Relaxed crystal structures

K2Ti2O3Se2 (C2/m), relaxed in HSE06:
{"group": "C2/m", "cell": {"a": 11.412, "b": 3.838, "c": 8.552, "beta": 96.77}, "sites": [["K", "4i", 0.4085, 0, 0.6812], ["Ti", "4i", 0.15, 0, 0.9365], ["O", "2a", 0, 0, 0], ["O", "4i", 0.3194, 0, 0.0157], ["Se", "4i", 0.1318, 0, 0.663]]}

K2TiO2(O2) (Cmcm), relaxed in HSE06:
{"group": "Cmcm", "cell": {"a": 10.232, "b": 7.515, "c": 5.442}, "sites": [["K", "8g", 0.1687, 0.6453, 0.25], ["Ti", "4c", 0, 0.0807, 0.25], ["O", "8e", 0.1222, 0, 0], ["O", "8f", 0, 0.3239, 0.1171]]}

K2TiO2(O2) (C2/c), relaxed in HSE06:
{"group": "C2/c", "cell": {"a": 10.082, "b": 7.837, "c": 5.329, "beta": 94.99}, "sites": [["K", "8f", 0.1673, 0.6389, 0.2079], ["Ti", "4e", 0, 0.0743, 0.25], ["O", "8f", 0.1186, -0.0429, 0.0539], ["O", "8f", 0.0601, 0.3109, 0.1822]]}

KNaTiO2(O2) (C2/c), relaxed in HSE06:
{"group": "C2/c", "cell": {"a": 6.085, "b": 11.335, "c": 5.533, "beta": 96.93}, "sites": [["K", "4e", 0, 0.7368, 0.25], ["Na", "4e", 0, 0.4235, 0.25], ["Ti", "4e", 0, 0.0491, 0.25], ["O", "8f", -0.1988, -0.0309, 0.0088], ["O", "8f", -0.1026, 0.2088, 0.1695]]}

RbKTiO2(O2) (Cc), relaxed in HSE06:
{"group": "Cc", "cell": {"a": 10.326, "b": 7.97, "c": 5.359, "beta": 95.81}, "sites": [["K", "4a", 0.166, 0.633, 0.208], ["Rb", "4a", -0.1682, 0.6495, 0.2831], ["Ti", "4a", -0.0019, 0.073, 0.274], ["O", "4a", 0.1114, -0.05, 0.0841], ["O", "4a", -0.1209, -0.0302, 0.476], ["O", "4a", 0.0631, 0.3004, 0.1858], ["O", "4a", -0.0536, 0.3103, 0.3183]]}

KNaTiO2(O2) (Cc), relaxed in HSE06:
{"group": "Cc", "cell": {"a": 10.063, "b": 7.366, "c": 5.333, "beta": 106.88}, "sites": [["Na", "4a", 0.168, 0.6079, 0.2], ["K", "4a", -0.1796, 0.6603, 0.2752], ["Ti", "4a", -0.0094, 0.0759, 0.3671], ["O", "4a", 0.1062, -0.0741, 0.2284], ["O", "4a", -0.1417, -0.0158, 0.5298], ["O", "4a", 0.0598, 0.309, 0.2627], ["O", "4a", -0.0628, 0.3318, 0.3537]]}

K2MgTiO4 (I-4), relaxed in HSE06:
{"group": "I-4", "cell": {"a": 5.659, "c": 8.151}, "sites": [["Ti", "2a", 0, 0, 0], ["Mg", "2c", 0, 0.5, 0.25], ["K", "2b", 0, 0, 0.5], ["K", "2d", 0, 0.5, 0.75], ["O", "8g", 0.1262, 0.2354, 0.1228]]}

K2TiO2(O2) (C2221), relaxed in HSE06:
{"group": "C222_1", "cell": {"a": 10.262, "b": 7.469, "c": 5.412}, "sites": [["K", "8c", 0.1729, 0.6605, 0.2665], ["Ti", "4b", 0, 0.083, 0.25], ["O", "4a", 0.1224, 0, 0], ["O", "4a", -0.1184, 0, 0], ["O", "8c", 0.0646, 0.3267, 0.1947]]}

K2TiO2(O2) (Pbcn), relaxed in HSE06:
{"group": "Pbcn", "cell": {"a": 10.047, "b": 7.811, "c": 5.332}, "sites": [["K", "8d", 0.168, 0.6412, 0.1885], ["Ti", "4c", 0, 0.0748, 0.25], ["O", "8d", 0.1186, -0.043, 0.033], ["O", "8d", 0.0608, 0.3121, 0.1744]]}

K2TiO2(O2) (Cc), relaxed in HSE06:
{"group": "Cc", "cell": {"a": 12.241, "b": 6.916, "c": 5.965, "beta": 89.91}, "sites": [["K", "4a", 0.16, 0.321, 0.02], ["K", "4a", -0.1591, 0.2879, -0.0015], ["Ti", "4a", 0.0201, 0.1531, 0.5269], ["O", "4a", 0.0407, 0.0517, 0.8099], ["O", "4a", 0.1276, 0.3068, 0.4663], ["O", "4a", -0.1026, 0.3325, 0.5777], ["O", "4a", -0.1288, 0.1818, 0.4152]]}
